Relaxed point defects in ZnSn2O5 (Cmcm)

Each is one defect in a periodic cell, named by the atoms that it adds and removes. Nearby atoms may have rearranged, and its site needn't be the most stable one. Unless it was free, the lattice is the bulk crystal's, which may come from another functional.

Ni in place of one Zn atom (NiO50Sn20Zn9, atomic moments summing to 2 μB), loosely relaxed in r2SCAN:
80
Lattice="0 0 -10.2799 0 10.3261 0 9.842 5.1631 0" pbc="T T T"
O 5.878 8.394 -9.853
O 3.951 3.21 -9.78
Sn 1.976 3.744 -9.581
Sn 5.901 3.782 -9.617
O 2.001 8.324 -9.629
Sn 0.008 8.887 -9.558
Sn 3.944 8.944 -9.625
Sn 7.86 8.896 -9.556
O 7.851 13.502 -9.616
O 0.004 3.143 -9.431
O 0.062 0.503 -9.071
O 2.096 5.683 -9.11
O 5.808 5.724 -9.146
O 7.761 10.85 -9.108
O 4.005 10.884 -9.143
Ni 0.215 1.873 -7.711
O 2.1 2.789 -7.711
Zn 2.036 7.047 -7.713
Zn 5.834 7.021 -7.712
O 0.014 7.951 -7.713
O 7.591 8.044 -7.711
O 4.012 8.056 -7.712
Zn 3.998 12.185 -7.712
Zn 7.823 12.212 -7.713
O 5.837 13.214 -7.713
O 0.068 0.503 -6.35
O 2.096 5.684 -6.315
O 5.809 5.725 -6.277
O 4.005 10.885 -6.28
O 7.762 10.851 -6.318
O 0.004 3.143 -5.993
Sn 0.008 8.886 -5.867
Sn 7.86 8.898 -5.866
Sn 1.976 3.745 -5.842
Sn 5.9 3.781 -5.808
O 2.002 8.323 -5.795
Sn 3.946 8.943 -5.799
O 7.851 13.501 -5.809
O 3.95 3.211 -5.643
O 5.879 8.396 -5.57
O -0.001 7.113 -4.676
O 1.936 1.99 -4.571
O 7.907 7.127 -4.624
Sn 9.84 6.545 -4.493
Sn 1.954 6.562 -4.458
Sn 7.889 11.716 -4.467
Sn 5.914 6.606 -4.419
O 3.915 7.163 -4.368
Sn 3.928 11.769 -4.424
O 5.925 12.328 -4.405
O 1.832 4.62 -3.987
O 5.985 4.658 -3.955
O 8.026 9.773 -4.002
O 9.818 14.931 -4.01
O 3.831 9.829 -3.949
O 3.837 2.364 -2.571
Zn 1.905 3.284 -2.572
Zn 5.982 3.274 -2.573
O 9.827 7.425 -2.571
O 1.819 7.467 -2.572
O 6.046 7.518 -2.571
Zn 3.852 8.441 -2.573
Zn 7.941 8.463 -2.571
O 7.992 12.615 -2.573
Zn 9.825 13.631 -2.573
O 1.833 4.62 -1.155
O 5.986 4.657 -1.191
O 3.833 9.828 -1.196
O 8.026 9.773 -1.14
O 9.821 14.93 -1.135
O 3.915 7.163 -0.776
Sn 1.954 6.563 -0.687
Sn 5.915 6.604 -0.724
Sn 7.888 11.718 -0.678
Sn 3.927 11.768 -0.72
O 5.923 12.328 -0.74
O 1.935 1.989 -0.572
Sn 9.84 6.543 -0.649
O -0.001 7.113 -0.468
O 7.907 7.127 -0.519

Ni in place of one Zn atom (NiO50Sn20Zn9, charge +2), loosely relaxed in r2SCAN:
80
Lattice="0 0 -10.2799 0 10.3261 0 9.842 5.1631 0" pbc="T T T"
O 3.94 3.18 -9.675
O 5.904 8.35 -9.69
Sn 1.993 3.752 -9.562
Sn 5.903 3.775 -9.606
O 1.98 8.348 -9.619
Sn 3.942 8.934 -9.61
Sn 7.85 8.917 -9.561
O 7.864 13.516 -9.623
Sn 0.001 8.919 -9.541
O 0 3.195 -9.247
O 2.084 5.687 -9.094
O 5.853 5.714 -9.137
O 3.993 10.871 -9.141
O 7.761 10.853 -9.093
O 0.002 0.642 -9.025
Ni 0.003 2.016 -7.712
O 1.964 2.637 -7.709
Zn 5.804 6.994 -7.705
Zn 2.045 7.064 -7.71
O 7.873 7.804 -7.71
O 0 8.014 -7.71
O 3.974 8.037 -7.71
Zn 4.042 12.154 -7.713
Zn 7.797 12.232 -7.71
O 5.875 13.201 -7.708
O 0.002 0.645 -6.397
O 2.077 5.689 -6.325
O 5.845 5.71 -6.277
O 3.992 10.874 -6.281
O 7.765 10.854 -6.325
O -0.001 3.195 -6.174
Sn 1.992 3.753 -5.857
Sn 0.002 8.922 -5.88
Sn 7.85 8.918 -5.858
Sn 5.903 3.773 -5.809
O 1.98 8.35 -5.798
Sn 3.941 8.937 -5.811
O 7.865 13.516 -5.795
O 3.939 3.184 -5.74
O 5.903 8.348 -5.732
O 1.915 2.012 -4.612
O 0.001 7.169 -4.627
O 7.926 7.175 -4.614
Sn 1.953 6.578 -4.464
Sn 9.841 6.577 -4.452
Sn 7.89 11.745 -4.465
Sn 5.918 6.595 -4.427
O 3.93 7.18 -4.424
Sn 3.923 11.759 -4.431
O 5.912 12.343 -4.427
O 1.798 4.623 -4.009
O 5.958 4.655 -3.954
O 0.002 9.806 -4.04
O 3.885 9.818 -3.957
O 8.05 9.79 -4.011
O 3.808 2.352 -2.569
Zn 1.942 3.33 -2.569
Zn 5.978 3.285 -2.566
O 1.865 7.474 -2.568
O 6.035 7.519 -2.569
O 9.84 7.464 -2.57
Zn 3.868 8.445 -2.571
Zn 0.002 8.457 -2.574
Zn 7.901 8.501 -2.569
O 7.974 12.641 -2.568
O 5.954 4.657 -1.18
O 3.886 9.816 -1.185
O 1.798 4.622 -1.128
O 0.005 9.802 -1.103
O 8.046 9.79 -1.127
Sn 0 1.411 -0.689
Sn 1.954 6.576 -0.674
Sn 5.919 6.597 -0.709
O 3.93 7.178 -0.713
Sn 7.889 11.744 -0.672
Sn 3.924 11.756 -0.71
O 5.911 12.344 -0.713
O 1.916 2.01 -0.528
O 0.001 7.163 -0.504
O 7.927 7.175 -0.527

Ni in place of one Zn atom (NiO50Sn20Zn9, charge +1, atomic moments summing to 1 μB), relaxed in r2SCAN:
80
Lattice="0 0 -10.2799 0 10.3261 0 9.842 5.1631 0" pbc="T T T"
O 5.877 8.409 -9.893
O 3.953 3.214 -9.804
Sn 1.988 3.737 -9.556
Sn 5.898 3.787 -9.625
O 2.001 8.321 -9.614
Sn 3.945 8.945 -9.634
O 7.853 13.51 -9.603
Sn 0.01 8.87 -9.54
Sn 7.843 8.898 -9.534
O 0.006 3.101 -9.244
O 5.793 5.729 -9.156
O 4.019 10.883 -9.154
O 2.11 5.678 -9.105
O 7.744 10.852 -9.103
O 0.09 0.544 -9.022
Ni 0.167 1.854 -7.712
O 2.132 2.739 -7.712
Zn 2.073 7.047 -7.712
Zn 5.801 7.001 -7.713
O 0.011 7.96 -7.712
O 7.552 8.02 -7.712
O 4.022 8.063 -7.712
Zn 4.036 12.158 -7.713
Zn 7.779 12.221 -7.713
O 5.827 13.224 -7.712
O 0.09 0.545 -6.402
O 2.109 5.679 -6.319
O 5.794 5.73 -6.268
O 4.019 10.884 -6.271
O 7.746 10.853 -6.321
O 0.005 3.101 -6.181
Sn 1.988 3.738 -5.867
Sn 0.011 8.871 -5.884
Sn 7.843 8.899 -5.89
Sn 5.899 3.787 -5.8
O 2.001 8.322 -5.809
Sn 3.945 8.946 -5.79
O 7.853 13.511 -5.821
O 3.952 3.215 -5.619
O 5.877 8.41 -5.529
O -0.001 7.128 -4.681
O 7.929 7.125 -4.681
O 1.914 1.998 -4.599
Sn 1.949 6.553 -4.459
Sn 9.84 6.554 -4.484
Sn 7.894 11.712 -4.469
Sn 5.919 6.609 -4.413
Sn 3.926 11.772 -4.42
O 5.93 12.328 -4.392
O 3.91 7.162 -4.347
O 1.756 4.605 -4.013
O 6.011 4.663 -3.95
O 8.106 9.76 -4.03
O 9.826 14.942 -4.049
O 3.796 9.834 -3.945
O 3.813 2.371 -2.572
Zn 1.908 3.31 -2.572
Zn 5.988 3.279 -2.573
O 9.817 7.418 -2.571
O 1.798 7.459 -2.571
O 6.097 7.518 -2.571
Zn 3.829 8.445 -2.573
Zn 7.945 8.495 -2.573
O 8.012 12.608 -2.571
Zn 9.826 13.633 -2.573
O 6.012 4.662 -1.194
O 3.797 9.833 -1.2
O 1.759 4.604 -1.13
O 8.102 9.76 -1.114
O 9.828 14.94 -1.095
O 3.91 7.161 -0.797
O 5.93 12.328 -0.753
Sn 1.95 6.552 -0.684
Sn 5.918 6.608 -0.73
Sn 9.84 6.553 -0.66
Sn 7.893 11.712 -0.674
Sn 3.926 11.771 -0.724
O 1.914 1.997 -0.545
O -0.001 7.125 -0.459
O 7.929 7.124 -0.464
